Relaxed structures: amorphous Zr81Hf11Ge8 oxide

A learned potential made each cell by melting and quenching, and DFT then relaxed it at 0 K.

A cell of the glass, with its volume free (Ge3Hf4O68Zr27), relaxed in r2SCAN+rVV10:
102
Lattice="10.8748 0 0 0 10.8748 0 0 0 10.8748" pbc="T T T"
O 3.349 9.517 0.295
O 8.18 1.54 0.518
O 3.344 1.228 0.635
Zr 4.256 5.505 0.799
O 8.383 8.664 0.78
Hf 10.374 9.539 0.857
O 2.653 3.968 1.02
O 10.607 4.152 1.039
Zr 10.171 1.8 1.096
O 0.986 0.199 1.2
O 8.624 6.235 1.207
Zr 7.356 10.632 1.339
O 1.195 8.48 1.366
O 5.856 8.805 1.44
Ge 2.655 10.644 1.474
O 5.104 3.575 1.559
Ge 3.606 2.64 1.693
O 6.036 5.902 1.936
O 3.408 6.884 2.075
O 5.747 0.479 2.199
O 9.372 10.711 2.168
Zr 7.286 7.492 2.423
Zr 9.883 5.301 2.465
O 10.622 2.175 2.947
O 8.438 3.782 2.876
O 3.141 9.859 2.984
Zr 6.478 4.207 3.059
O 0.799 6.272 3.107
Zr 2.128 7.842 3.09
O 3.257 2.019 3.246
O 7.391 9.513 3.234
Zr 5.232 9.829 3.363
O 9.123 7.538 3.561
O 5.455 7.88 4.049
O 0.494 9.797 4.019
O 5.992 2.544 4.118
Zr 9.324 9.72 4.238
O 4.769 4.788 4.304
O 7.232 5.843 4.306
Zr 9.621 2.736 4.549
O 10.096 4.809 4.536
O 8.667 0.764 4.649
O 2.054 3.896 4.941
Zr 4.011 2.943 4.962
O 5.317 10.873 5.002
Hf 1.108 5.604 5.053
O 2.56 7.138 5.089
Zr 5.368 6.387 5.329
Zr 6.901 1.373 5.549
Zr 1.138 0.146 5.596
Zr 8.685 6.692 5.583
O 0.216 2.054 5.67
O 8.275 8.778 5.731
O 2.834 1.402 5.856
O 8.068 2.965 6.041
O 10.705 6.993 5.979
O 2.65 9.814 6.373
O 5.204 2.075 6.533
O 10.546 10.033 6.488
O 6.863 6.943 6.734
Zr 4.366 0.143 6.875
O 3.532 3.769 6.866
Zr 1.653 3.027 6.956
O 0.926 4.973 7.1
O 9.158 5.292 7.069
O 4.305 6.451 7.095
O 5.033 9.053 7.131
O 6.66 0.168 7.234
Zr 3.013 7.986 7.155
Hf 7.118 9.011 7.38
O 6.052 4.484 7.458
O 1.142 1.111 7.778
Ge 10.652 6.269 7.759
Zr 7.992 3.862 7.986
O 9.353 7.639 8.112
O 1.186 7.589 8.159
Zr 4.673 3.094 8.42
Zr 10.461 9.495 8.418
O 8.547 10.067 8.409
O 3.879 1.039 8.671
O 9.173 2.407 8.672
Zr 5.754 6.138 8.671
O 6.585 2.442 8.945
O 2.315 3.208 9.017
O 3.601 8.272 9.083
O 6.832 8.032 9.199
Zr 7.946 0.982 9.338
O 7.621 5.478 9.374
O 1.365 9.935 9.438
O 10.51 5.563 9.458
Zr 1.935 1.048 9.553
O 4.701 4.647 9.729
Zr 8.694 7.059 10.118
Zr 1.911 8.014 10.26
O 10.541 8.12 10.254
O 6.488 10.517 10.309
O 9.91 10.844 10.305
Zr 1.134 4.341 10.396
Hf 5.205 8.925 10.414
O 0.631 2.285 10.537
O 2.297 6.061 10.536
O 5.15 6.923 10.564

A cell of the glass, with its volume free (Ge2Hf4O66Zr27), relaxed in r2SCAN+rVV10:
99
Lattice="10.5528 0 0 0 10.5528 0 0 0 10.5528" pbc="T T T"
O 6.286 8.186 0.158
Ge 2.849 0.173 0.441
O 3.373 9.045 0.376
O 7.182 5.81 0.556
O 3.764 3.809 0.684
O 8.756 8.027 0.66
O 5.632 0.453 0.811
Zr 10.119 9.89 0.86
O 6.957 2.72 1.102
O 1.613 5.279 1.153
O 4.251 6.689 1.188
Zr 2.071 7.641 1.271
Zr 4.927 2.246 1.397
O 9.152 3.944 1.384
O 8.015 0.042 1.492
Zr 9.426 6.238 1.515
O 10.27 1.482 1.645
Zr 0.597 3.335 1.703
O 3.156 1.047 1.924
Zr 6.152 6.995 1.862
O 1.438 9.576 2
Zr 8.392 2.043 2.427
Zr 3.362 5.039 2.455
O 0.299 7.397 2.531
O 2.25 3.25 2.849
O 5.063 4.138 2.815
O 9.6 9.545 2.972
O 10.432 5.078 3.135
O 7.952 6.182 3.133
O 2.646 6.994 3.178
O 6.796 8.547 3.203
Ge 7.886 9.877 3.159
O 5.031 1.745 3.483
O 5.207 6.647 3.634
O 9.865 2.709 3.838
O 7.443 3.418 3.752
O 7.776 0.81 4.039
Zr 3.015 1.653 3.975
Zr 0.82 9.291 3.955
Zr 8.908 4.571 4.43
Zr 0.897 6.401 4.351
O 2.588 5.111 4.607
O 2.465 10.382 4.646
Zr 5.646 3.367 4.673
Zr 6.951 7.074 4.918
Hf 3.859 6.74 5.188
O 10.265 7.906 5.15
O 1.531 2.341 5.251
O 10.449 10.46 5.34
O 2.192 7.935 5.441
O 3.803 2.921 5.466
O 5.824 5.322 5.602
Zr 10.225 1.907 5.692
O 0.27 4.979 5.774
O 8.394 5.954 5.816
O 5.224 8.062 5.815
O 7.648 8.856 5.82
O 8.734 3.365 6.278
Hf 2.227 3.978 6.412
O 4.528 0.004 6.68
O 5.978 2.878 6.713
Zr 2.615 9.748 6.71
O 3.636 5.577 6.823
Zr 9.458 9.151 6.774
O 9.248 0.876 7.307
Hf 6.069 9.207 7.263
O 0.522 2.975 7.424
Zr 9.717 4.916 7.623
Zr 7.644 2.248 7.741
Zr 5.51 4.893 7.745
O 0.741 9.277 7.651
O 2.343 0.904 7.784
O 9.669 7.164 7.907
O 3.084 8.228 8.014
Zr 4.327 1.552 8.095
O 3.433 3.44 8.118
O 6.06 7.196 8.146
O 1.177 5.355 8.208
O 6.531 0.687 8.281
O 7.642 5.197 8.362
O 7.915 9.017 8.43
Zr 1.145 7.487 8.617
Zr 0.246 1.586 9.021
O 9.078 3.073 9.025
O 5.152 9.504 9.027
O 6.272 3.233 9.136
Zr 7.956 7.133 9.338
O 4.565 5.519 9.356
Zr 4.443 7.638 9.607
Zr 2.643 4.63 9.779
O 9.248 0.381 9.875
O 2.516 6.73 9.938
O 3.793 1.365 10.016
O 9.441 5.663 10.033
O 1.108 3.065 10.241
Zr 6.886 10.17 10.197
O 1.236 0.273 10.28
Hf 7.789 4.061 10.317
O 0.574 8.214 10.41

A cell of the glass, with its volume free (Ge3Hf3O66Zr27), relaxed in r2SCAN+rVV10:
99
Lattice="10.6416 0 0 0 10.6416 0 0 0 10.6416" pbc="T T T"
Zr 1.127 8.73 0.213
O 7.528 6.547 0.502
O 2.119 6.977 0.471
Zr 7.893 0.224 0.636
O 2.768 9.999 0.558
Zr 5.856 8.088 0.824
O 10.229 7.294 0.882
Hf 0.881 5.457 1.134
O 4.309 2.077 1.191
O 9.446 1.672 1.355
O 7.177 3.249 1.383
O 2.976 4.676 1.464
O 9.568 5.031 1.52
O 4.76 6.469 1.487
O 9.209 9.607 1.537
O 4.972 9.727 1.534
O 0.726 3.322 1.814
Zr 2.669 2.726 2.293
Zr 8.786 6.874 2.332
O 1.197 9.106 2.31
O 7.111 0.672 2.414
Hf 10.418 0.144 2.546
O 1.65 0.934 2.595
Hf 5.865 2.188 2.669
Zr 9.099 3.391 2.725
O 6.951 7.995 2.663
Zr 3.227 9.979 2.753
O 7.809 5.341 3.109
Zr 3.629 5.941 3.07
O 1.408 6.038 3.136
O 3.186 7.951 3.292
O 5.183 3.981 3.428
O 3.872 1.476 3.509
O 2.774 3.93 3.973
O 9.811 7.359 4.031
O 9.694 1.368 4.056
O 7.572 2.994 4.052
O 10.088 4.199 4.232
Zr 1.289 7.936 4.217
Ge 6.554 8.611 4.247
O 10.566 9.656 4.312
O 5.067 9.449 4.46
Zr 6.661 4.954 4.631
O 4.955 6.259 4.646
O 7.841 9.78 4.628
O 5.835 1.589 4.815
O 2.45 9.992 4.858
Zr 7.827 1.194 5.142
Zr 1.099 4.507 5.127
Zr 4.172 2.836 5.196
O 7.29 7.346 5.307
Zr 0.793 0.495 5.47
O 1.27 2.437 5.601
O 2.213 6.335 5.582
Zr 9.216 8.589 5.681
O 5.385 4.164 6.123
O 8.021 5.079 6.296
O 0.467 8.067 6.294
Zr 4.482 10.254 6.278
O 3.726 1.454 6.622
Zr 4.132 5.844 6.556
O 9.632 10.5 6.551
O 2.941 4.025 6.651
O 6.411 0.163 6.813
O 8.356 2.232 6.8
O 3.922 8.272 6.827
O 0.184 4.921 6.976
Ge 7.412 6.489 7.214
O 1.46 0.427 7.388
O 5.736 6.535 7.541
O 8.45 7.916 7.558
Zr 2.128 2.447 7.699
Zr 1.125 6.707 7.688
Zr 9.093 3.888 7.81
Zr 6.968 1.415 8.337
O 0.114 2.44 8.328
O 3.024 6.132 8.354
Zr 10.412 0.164 8.536
O 4.272 10.156 8.535
Ge 3.68 8.471 8.571
O 7.052 3.347 8.652
O 8.078 5.736 8.758
O 1.943 8.51 8.86
O 10.554 6.519 9.147
O 8.617 0.859 9.324
O 3.081 2.028 9.362
O 10.134 9.088 9.502
Zr 8.865 7.481 9.744
O 9.169 3.71 9.873
O 4.568 7.66 9.857
O 6.135 0.901 10.121
O 1.382 4.3 10.136
O 5.274 4.653 10.066
O 0.619 0.666 10.327
Zr 4.098 0.643 10.353
Zr 7.207 4.491 10.439
Zr 3.675 5.674 10.365
O 7.35 9.006 10.383
Zr 0.118 2.66 10.5

A cell of the glass, with its volume free (Ge3Hf4O68Zr27), relaxed in r2SCAN+rVV10:
102
Lattice="10.78 0 0 0 10.78 0 0 0 10.78" pbc="T T T"
Zr 10.077 1.245 -0.001
O 6.057 2.054 0.052
O 0.971 2.717 0.105
O 8.939 2.97 0.141
O 2.618 5.943 0.309
O 4.154 9.834 0.256
Zr 10.639 8.967 0.403
Zr 8.791 5.99 0.604
O 3.352 1.593 0.692
O 0.801 0.009 0.82
O 1.771 8.283 0.915
O 4.805 4.477 1.068
O 7.153 7.03 1.064
O 7.442 4.537 1.436
Zr 2.699 10.36 1.523
O 8.625 0.754 1.581
O 4.698 7.48 1.613
O 6.603 9.564 1.626
Zr 5.076 2.347 1.775
O 9.344 8.713 1.913
Zr 1.667 2.802 2.03
Hf 8.402 2.845 2.13
O 10.007 5.733 2.087
Zr 2.702 6.887 2.195
O 10.493 2.184 2.278
Zr 5.971 5.82 2.278
Ge 8.212 9.983 2.269
O 4.52 0.447 2.66
O 1.775 4.839 2.653
O 6.697 2.24 2.978
O 3.199 9.003 3.014
O 3.6 2.899 3.149
Zr 5.237 9.182 3.113
O 1.969 0.931 3.221
O 1.086 7.295 3.477
O 9.016 3.991 3.616
O 4.05 5.815 3.601
Zr 10.684 5.208 3.927
O 6.155 7.579 3.856
O 10.773 10.087 3.853
O 7.751 10.178 3.93
O 6.565 5.021 4.096
O 1.04 3.163 4.249
Zr 0.061 1.271 4.331
Zr 3.605 0.982 4.529
Ge 0.459 8.567 4.508
Zr 2.92 4.266 4.555
O 5.248 10.401 4.883
O 9.821 7.639 5.108
O 9.022 1.952 5.161
Zr 7.907 3.901 5.345
O 1.494 5.516 5.335
Zr 5.456 6.354 5.333
Zr 7.19 0.554 5.471
O 3.821 7.8 5.617
O 6.391 2.431 5.807
O 3.644 2.638 5.754
O 9.658 4.916 5.779
O 1.243 8.61 6.135
O 3.048 10.602 6.064
O 0.565 0.815 6.231
O 3.914 5.167 6.208
O 6.495 4.992 6.614
Zr 2.383 6.762 6.591
Hf 4.716 9.347 6.664
O 8.644 0.157 6.778
Ge 9.928 7.736 6.885
O 5.925 7.567 6.953
O 6.44 10.24 7.08
Zr 5.042 3.426 7.152
Hf 9.759 1.707 7.329
O 0.335 3.293 7.428
O 8.654 6.604 7.387
O 8.456 3.36 7.545
O 0.435 6.669 7.59
Zr 1.738 10.417 7.788
Zr 9.927 4.938 7.938
O 9.727 9.101 7.859
O 3.815 9.752 8.348
O 5.647 1.955 8.355
Zr 6.854 6.384 8.359
O 2.981 6.432 8.475
Zr 8.001 10.029 8.587
O 2.796 1.213 8.657
O 0.294 1.084 8.844
O 3.436 3.77 8.758
Zr 1.591 2.931 8.99
O 5.896 4.491 8.967
O 8.501 1.328 9.056
O 1.305 8.922 9.143
O 0.659 4.889 9.349
O 7.453 8.098 9.357
Zr 7.365 3.021 9.515
O 8.363 5.093 9.479
Zr 4.56 0.69 9.665
O 5.249 6.848 9.702
Zr 1.405 6.886 9.691
O 6.252 10.282 9.713
Hf 4.171 5.199 10
O 9.346 10.13 10.259
O 10.227 7.133 10.375
Zr 5.877 8.507 10.725

A cell of the glass, with its volume free (Ge2Hf4O66Zr27), relaxed in r2SCAN+rVV10:
99
Lattice="10.7064 0 0 0 10.7064 0 0 0 10.7064" pbc="T T T"
O 0.312 6.204 0.046
O 7.122 5.823 0.122
O 7.49 0.752 0.457
O 4.936 8.786 0.574
O 7.316 8.601 1.02
O 9.255 3.89 1.132
Zr 0.086 2.6 1.239
Zr 5.856 7.061 1.28
O 2.233 8.144 1.337
O 1.948 1.626 1.378
O 4.313 2.522 1.441
O 2.161 5.295 1.438
Zr 6.304 2.097 1.526
O 4.994 5.106 1.511
O 9.245 6.428 1.743
O 10.402 8.683 1.656
Zr 1.117 10.119 1.769
Hf 0.63 6.768 2.019
O 3.112 10.285 2.322
O 10.484 0.834 2.379
O 5.592 0.461 2.455
Zr 8.564 8.331 2.641
O 7.261 3.277 2.705
Zr 3.532 5.266 2.937
O 7.186 6.424 2.901
O 4.686 7.208 3.045
Zr 3.587 1.395 3.124
Zr 8.551 4.775 3.075
O 8.33 10.439 3.098
O 10.616 5.27 3.442
O 2.176 6.716 3.512
Zr 3.133 8.556 3.518
O 9.927 2.866 3.644
O 2.493 3.598 3.703
O 1.215 9.356 3.712
Ge 9.364 1.102 3.784
Hf 6.472 10.528 4.124
O 9.777 7.907 4.208
O 6.985 8.572 4.157
O 5.114 1.856 4.5
O 4.513 9.754 4.483
O 2.361 1.008 4.662
O 7.826 1.383 4.819
Zr 0.734 4.001 4.761
Zr 6.437 6.695 4.824
O 4.755 5.238 4.865
O 7.732 5.011 5.023
O 10.174 0.457 5.24
Zr 0.073 9.117 5.404
O 2.024 5.354 5.772
O 2.556 8.411 5.893
Ge 3.68 4.848 6.211
O 5.276 7.74 6.214
O 6.263 10.7 6.229
Zr 5.481 1.98 6.4
O 1.068 2.832 6.417
O 9.943 4.341 6.536
O 8.827 9.408 6.467
Zr 4.306 9.459 6.5
Zr 2.128 1.213 6.586
Zr 8.359 0.63 6.67
O 3.858 3.207 6.733
O 7.413 6.769 6.778
O 10.69 7.637 6.902
O 4.01 0.696 7.165
O 7.264 2.655 7.229
Zr 8.116 4.769 7.153
O 1.078 10.277 7.213
Zr 1.791 6.912 7.252
O 3.792 6.013 7.518
O 9.728 1.456 7.983
Zr 8.823 8.054 7.997
Zr 5.626 7.031 8.127
Zr 0.259 3.376 8.261
O 6.199 5.043 8.323
O 1.261 5.12 8.271
O 4.348 8.799 8.46
O 7.4 0.316 8.631
O 9.008 6.162 8.632
O 1.731 1.747 8.717
Zr 0.299 0.045 9.042
O 6.973 8.34 8.992
O 9.054 3.774 9.102
O 2.123 7.383 9.208
O 9.792 9.245 9.266
Hf 8.207 1.887 9.567
O 3.6 3.765 9.829
Zr 2.15 5.385 10.112
O 4.549 6.535 10.084
O 4.607 0.468 10.176
Zr 5.447 4.597 10.183
O 6.623 2.969 10.33
O 0.943 3.6 10.345
Zr 3.235 8.742 10.261
Zr 6.43 9.929 10.302
Zr 3.146 1.801 10.409
O 1.831 10.289 10.37
O 10.059 1.393 10.483
Hf 9.114 5.48 10.549

A cell of the glass, with its volume free (Ge3Hf3O66Zr27), relaxed in r2SCAN+rVV10:
99
Lattice="10.7182 0 0 0 10.7182 0 0 0 10.7182" pbc="T T T"
O 4.986 7.814 0.076
O 1.965 0.97 0.426
O 4.816 2.645 0.396
O 7.791 3.537 0.629
Zr 1.354 5.719 0.649
O 1.927 8.003 0.593
O 7.939 10.55 0.587
O 6.088 5.579 0.749
O 9.997 6.558 0.81
Zr 6.805 1.671 0.966
Hf 4.326 4.517 1.043
O 7.607 7.589 1.026
Zr 8.251 5.499 1.25
O 10.606 2.162 1.278
Zr 9.07 8.996 1.291
O 0.503 9.89 1.571
O 2.315 4.171 1.664
Zr 5.679 7.357 2.068
O 4.099 6.109 2.429
Zr 1.153 0.883 2.584
O 8.169 2.058 2.639
O 9.68 4.599 2.588
Zr 1.642 8.356 2.626
O 5.897 1.377 2.732
Ge 9.716 2.834 2.659
O 1.376 6.323 2.738
O 6.188 9.239 2.784
O 10.144 7.921 2.911
O 3.012 0.956 3.008
O 4.526 3.769 3.008
O 7.239 5.976 3.038
O 3.557 8.764 2.996
O 8.961 10.299 3.016
Zr 2.803 4.884 3.687
O 0.112 2.161 3.837
Zr 4.356 2.037 3.947
Zr 7.428 0.59 4.044
Zr 10.288 6.094 4.096
Ge 4.91 9.182 4.069
O 1.091 9.883 4.068
O 5.523 7.489 4.464
Zr 9.723 9.177 4.483
O 5.354 0.075 4.748
O 0.984 4.973 4.83
O 2.794 3.1 4.912
O 8.785 7.372 5.028
Zr 7.208 5.964 5.06
O 8.921 4.793 5.212
O 8.339 1.767 5.332
O 3.148 6.156 5.28
O 0.79 7.54 5.305
O 7.864 9.729 5.324
O 3.919 9.06 5.726
O 5.228 2.194 5.857
O 5.472 5.174 5.871
Hf 4.567 7.135 6.331
Zr 1.725 9.235 6.258
O 10.329 9.743 6.296
O 2.612 0.513 6.457
Zr 9.256 3.11 6.475
Zr 4.656 0.354 6.727
Zr 1.619 5.803 6.675
O 6.698 7.187 6.712
O 0.054 1.561 6.901
Zr 1.947 2.583 6.854
O 0.528 4.075 7.033
Zr 8.143 8.534 7.021
O 7.387 3.583 7.187
Zr 5.148 3.747 7.26
O 3.121 4.385 7.283
O 2.619 7.638 7.346
O 9.604 7.238 7.521
O 5.889 9.925 7.738
Ge 10.291 0.099 7.821
O 8.574 10.416 8.014
O 4.483 1.801 8.217
O 0.999 9.705 8.178
O 4.75 6.977 8.364
O 9.505 3.013 8.648
O 2.079 2.305 8.923
O 5.837 4.614 8.979
O 7.526 8.264 9.099
Zr 7.698 3.604 9.245
O 1.202 6.662 9.219
Zr 9.928 6.93 9.426
Zr 6.984 10.326 9.423
O 10.502 0.635 9.56
O 7.15 1.695 9.551
Zr 6.297 6.687 9.639
Zr 3.209 7.633 9.555
O 3.104 9.773 9.617
O 8.224 5.654 9.748
Zr 0.393 2.556 9.999
Zr 3.776 1.177 10.08
O 10.066 8.815 10.211
O 0.203 4.492 10.342
Hf 1.161 9.941 10.295
O 3.258 5.693 10.477
O 5.423 0.177 10.639
